Relaxed point defects in BiScB2O6 (R-3)

Each is one defect in a periodic cell, named by the atoms that it adds and removes. Nearby atoms may have rearranged, and its site needn't be the most stable one. Unless it was free, the lattice is the bulk crystal's, which may come from another functional.

Be in place of one B atom (B15BeBi8O48Sc8, charge -1), loosely relaxed in r2SCAN:
80
Lattice="-4.9493 -8.5724 0 -9.8985 0 0 -4.9493 -2.8575 -10.756" pbc="T T T"
Bi -12.295 -7.113 -10.742
Bi -7.488 -7.1 -10.748
Bi -9.905 -2.935 -10.742
O -13.766 -9.926 -9.371
O -16.557 -8.829 -9.372
O -14.218 -6.967 -9.369
B -17.348 -9.961 -9.333
B -12.39 -10.042 -9.333
O -8.823 -9.854 -9.331
O -11.614 -8.907 -9.342
O -9.415 -7.007 -9.311
B -14.801 -5.714 -9.331
B -9.897 -5.716 -9.276
O -6.274 -5.605 -9.342
O -11.255 -5.482 -9.31
O -9.016 -4.657 -9.312
O -14.021 -4.578 -9.327
O -6.844 -2.713 -9.33
O -11.808 -2.632 -9.344
Sc -14.849 -8.58 -8.12
Sc -9.974 -8.623 -8.025
Sc -7.339 -4.322 -8.021
Sc -12.379 -4.194 -8.019
O -15.324 -10.191 -6.869
O -13.21 -8.178 -6.872
O -16.006 -7.353 -6.872
B -7.475 -7.209 -6.853
B -12.403 -7.064 -6.85
O -8.288 -8.318 -6.799
O -11.033 -7.21 -6.824
O -8.033 -5.949 -6.827
O -12.964 -5.809 -6.796
O -10.624 -3.989 -6.822
O -8.447 -3.016 -6.796
B -9.814 -2.875 -6.85
O -10.639 -10.085 -6.741
O -5.735 -4.172 -6.74
O -13.312 -2.886 -6.738
Be -4.947 -2.856 -6.723
Bi -12.398 -9.923 -5.411
Bi -5.01 -5.774 -5.405
Bi -9.896 -5.714 -5.395
Bi -12.288 -1.447 -5.41
B -9.83 -8.585 -3.959
O -9.05 -7.45 -3.963
O -11.819 -5.584 -3.964
B -12.415 -4.341 -3.959
B -7.448 -4.222 -3.959
O -3.889 -4.215 -3.999
O -8.821 -4.112 -3.963
O -6.649 -3.099 -3.998
O -4.306 -1.267 -4
B -14.845 -8.571 -3.851
O -11.198 -8.457 -3.944
O -6.284 -8.272 -3.887
O -13.916 -7.562 -3.891
O -6.874 -5.471 -3.946
O -11.626 -3.216 -3.945
O -9.487 -1.308 -3.887
Sc -4.948 -2.862 -2.752
Sc -12.324 -7.175 -2.681
Sc -7.421 -7.083 -2.677
Sc -9.955 -2.884 -2.683
O -5.446 -4.454 -1.464
O -3.32 -2.493 -1.463
O -6.078 -1.633 -1.465
O -12.925 -8.772 -1.406
O -7.992 -8.695 -1.402
O -10.641 -6.873 -1.387
O -5.733 -6.813 -1.403
O -13.43 -5.88 -1.402
O -8.518 -5.775 -1.381
B -9.896 -5.712 -1.385
B -4.901 -5.718 -1.448
O -10.529 -4.486 -1.383
O -8.275 -2.569 -1.404
O -11.032 -1.563 -1.404
B -7.444 -1.469 -1.45
B -2.498 -1.39 -1.447
Bi -4.951 -8.57 -0.011

Be in place of one B atom (B15BeBi8O48Sc8, charge +1), loosely relaxed in r2SCAN:
80
Lattice="-4.9493 -8.5724 0 -9.8985 0 0 -4.9493 -2.8575 -10.756" pbc="T T T"
Bi -12.47 -7.239 -10.741
O -8.686 -9.774 -9.653
B -17.24 -9.99 -9.459
O -11.759 -2.701 -9.452
O -9.305 -6.948 -9.428
O -11.334 -5.671 -9.428
B -9.947 -5.73 -9.391
O -13.711 -9.738 -9.262
O -11.463 -8.953 -9.261
O -16.433 -8.883 -9.324
O -6.435 -5.541 -9.296
O -9.237 -4.566 -9.287
B -12.359 -10.003 -9.185
O -14.301 -6.799 -9.205
B -14.979 -5.618 -9.124
O -6.932 -2.717 -9.131
O -14.289 -4.401 -8.852
Sc -9.731 -8.551 -8.182
Sc -12.233 -4.313 -8.143
Sc -14.868 -8.499 -7.995
Sc -7.608 -4.338 -7.952
Be -4.978 -3.509 -7.593
O -4.8 -1.973 -7.332
O -13.447 -2.758 -7.013
O -8.178 -8.352 -6.789
O -10.944 -7.484 -6.818
B -12.301 -7.195 -6.815
B -7.477 -7.165 -6.75
O -8.177 -5.976 -6.754
O -12.726 -5.882 -6.834
O -10.799 -3.861 -6.758
O -15.462 -10.074 -6.72
O -13.21 -8.232 -6.706
O -15.999 -7.203 -6.726
O -5.965 -4.24 -6.722
O -8.604 -2.95 -6.674
B -9.965 -2.761 -6.731
Bi -4.935 -5.675 -5.388
Bi -7.368 -1.451 -5.35
Bi -10.032 -5.74 -5.349
Bi -2.499 -1.446 -5.305
O -9.189 -1.301 -4.071
B -14.79 -8.626 -3.97
O -11.326 -8.351 -3.953
O -9.111 -7.431 -3.989
O -6.781 -5.555 -3.989
O -3.845 -3.981 -3.978
O -6.272 -8.568 -3.947
B -9.959 -8.525 -3.939
O -14.071 -7.488 -3.871
O -11.904 -5.513 -3.878
O -8.805 -4.281 -3.934
B -7.43 -4.329 -3.938
B -12.391 -4.226 -3.882
O -11.502 -3.168 -3.88
O -6.713 -3.153 -3.867
O -4.491 -1.221 -3.946
Sc -7.401 -7.18 -2.749
Sc -12.44 -7.111 -2.666
Sc -9.821 -2.89 -2.672
Sc -4.991 -2.811 -2.663
O -7.889 -8.759 -1.481
O -8.538 -5.985 -1.482
B -9.897 -5.765 -1.466
O -13.53 -5.722 -1.51
O -10.958 -1.636 -1.452
B -2.426 -1.464 -1.467
O -13.04 -8.735 -1.379
O -10.768 -6.829 -1.395
O -5.763 -6.799 -1.404
B -4.991 -5.637 -1.443
O -10.366 -4.471 -1.419
O -5.63 -4.416 -1.397
O -3.285 -2.544 -1.401
O -6.066 -1.45 -1.39
O -8.204 -2.543 -1.278
B -7.441 -1.39 -1.345
Bi -5.024 -8.465 -0.075
Bi -9.815 -8.507 -0.004
Bi -12.303 -4.284 -0.029

Be in place of one B atom (B15BeBi8O48Sc8, charge +3, atomic moments summing to 1.8 μB), loosely relaxed in r2SCAN:
80
Lattice="-4.9493 -8.5724 0 -9.8985 0 0 -4.9493 -2.8575 -10.756" pbc="T T T"
Bi -12.462 -7.242 -10.744
O -8.66 -9.641 -9.635
B -17.237 -9.99 -9.442
O -16.305 -8.981 -9.378
O -9.312 -6.871 -9.408
B -9.979 -5.668 -9.421
O -11.362 -5.637 -9.433
O -9.272 -4.491 -9.351
O -11.898 -2.749 -9.426
O -6.489 -5.616 -9.253
O -11.407 -9.011 -9.21
O -14.302 -6.823 -9.198
O -13.596 -9.937 -9.143
B -15.019 -5.657 -9.118
B -12.236 -10.086 -9.022
O -14.372 -4.416 -8.86
O -6.705 -2.769 -8.772
Sc -9.732 -8.441 -8.186
Sc -12.341 -4.371 -8.14
Sc -14.8 -8.568 -8.001
Sc -7.743 -4.448 -7.905
Be -5.409 -3.392 -7.95
O -4.589 -2.093 -7.434
O -13.285 -2.608 -7.089
O -8.121 -8.386 -6.811
O -10.967 -7.344 -6.817
B -12.344 -7.201 -6.761
O -10.889 -3.91 -6.775
O -15.456 -10.116 -6.693
O -13.158 -8.305 -6.721
O -15.934 -7.244 -6.663
B -7.419 -7.208 -6.721
O -8.126 -6.032 -6.71
O -12.897 -5.914 -6.721
O -6.005 -4.156 -6.717
B -10.026 -2.834 -6.706
O -8.679 -3.085 -6.584
Bi -4.996 -5.605 -5.442
Bi -9.979 -5.712 -5.309
Bi -7.397 -1.514 -5.338
Bi -2.436 -1.411 -5.242
O -14.074 -7.393 -4.072
O -3.841 -4.016 -4.106
O -9.187 -1.227 -4.05
B -14.792 -8.556 -4.04
B -9.961 -8.55 -3.958
O -11.329 -8.39 -4.002
O -9.118 -7.45 -3.99
O -6.782 -5.549 -3.998
O -6.27 -8.51 -3.944
O -11.867 -5.509 -3.939
B -7.413 -4.308 -3.888
B -12.376 -4.238 -3.944
O -11.519 -3.161 -3.865
O -4.465 -1.238 -3.947
O -8.782 -4.25 -3.837
O -6.679 -3.145 -3.835
Sc -7.444 -7.176 -2.716
Sc -12.42 -7.097 -2.746
Sc -9.832 -2.856 -2.635
Sc -4.963 -2.801 -2.642
O -13.533 -5.728 -1.6
O -13.019 -8.728 -1.45
O -10.8 -6.779 -1.489
O -5.751 -6.814 -1.462
B -9.922 -5.725 -1.482
B -4.99 -5.639 -1.502
O -7.944 -8.753 -1.381
O -8.565 -5.965 -1.449
O -10.378 -4.424 -1.39
O -5.63 -4.423 -1.416
O -3.235 -2.568 -1.396
O -10.951 -1.551 -1.425
B -7.412 -1.394 -1.36
O -6.041 -1.448 -1.389
B -2.432 -1.444 -1.409
O -8.193 -2.528 -1.25
Bi -14.808 -8.427 -0.182
Bi -9.881 -8.429 -0.005
Bi -12.316 -4.334 -0.039

Be in place of one B atom (B15BeBi8O48Sc8, charge +2, atomic moments summing to 0.9 μB), loosely relaxed in r2SCAN:
80
Lattice="-4.9493 -8.5724 0 -9.8985 0 0 -4.9493 -2.8575 -10.756" pbc="T T T"
Bi -12.46 -7.252 -10.744
O -8.658 -9.669 -9.638
O -11.349 -5.659 -9.458
B -17.229 -9.997 -9.449
O -16.32 -8.969 -9.364
O -9.301 -6.886 -9.409
B -9.967 -5.682 -9.432
O -9.262 -4.506 -9.361
O -11.86 -2.744 -9.443
O -6.489 -5.597 -9.279
O -13.6 -9.902 -9.156
O -11.4 -8.997 -9.213
O -14.315 -6.816 -9.214
B -15.022 -5.643 -9.137
B -12.242 -10.068 -9.044
O -14.366 -4.406 -8.892
O -6.716 -2.754 -8.825
Sc -9.704 -8.456 -8.18
Sc -12.324 -4.397 -8.161
Sc -14.817 -8.544 -7.987
Be -5.432 -3.389 -7.973
Sc -7.738 -4.443 -7.895
O -4.598 -2.104 -7.452
O -13.289 -2.623 -7.118
O -8.139 -8.405 -6.78
O -10.927 -7.449 -6.798
B -12.3 -7.223 -6.802
O -12.784 -5.931 -6.834
O -6.034 -4.155 -6.774
O -10.872 -3.891 -6.799
O -15.472 -10.101 -6.691
O -13.16 -8.301 -6.721
O -15.959 -7.233 -6.721
B -7.435 -7.22 -6.731
O -8.159 -6.046 -6.714
B -10.022 -2.81 -6.72
O -8.671 -3.044 -6.609
Bi -4.975 -5.599 -5.454
Bi -10.01 -5.722 -5.31
Bi -7.409 -1.502 -5.341
Bi -2.456 -1.444 -5.237
O -9.196 -1.285 -4.062
B -14.788 -8.602 -4
O -11.343 -8.382 -3.987
O -14.089 -7.454 -3.95
O -9.137 -7.428 -3.981
O -6.794 -5.558 -3.973
O -3.817 -3.936 -4.014
O -6.28 -8.557 -3.948
B -9.976 -8.531 -3.949
O -11.895 -5.494 -3.916
O -8.802 -4.267 -3.87
B -7.428 -4.33 -3.891
B -12.373 -4.203 -3.901
O -11.459 -3.163 -3.877
O -4.476 -1.215 -3.943
O -6.696 -3.159 -3.838
Sc -7.44 -7.168 -2.735
Sc -12.45 -7.097 -2.737
Sc -9.805 -2.87 -2.651
Sc -4.958 -2.807 -2.652
O -13.543 -5.736 -1.566
O -10.806 -6.782 -1.466
O -8.567 -5.978 -1.458
B -9.923 -5.733 -1.48
B -4.999 -5.63 -1.485
O -7.914 -8.757 -1.396
O -13.014 -8.739 -1.431
O -5.772 -6.795 -1.444
O -10.366 -4.429 -1.397
O -5.629 -4.409 -1.399
O -3.228 -2.568 -1.395
O -10.937 -1.57 -1.435
B -2.418 -1.452 -1.419
B -7.402 -1.399 -1.35
O -6.032 -1.441 -1.383
O -8.178 -2.539 -1.251
Bi -4.922 -8.436 -0.17
Bi -9.859 -8.449 -0.006
Bi -12.313 -4.328 -0.041
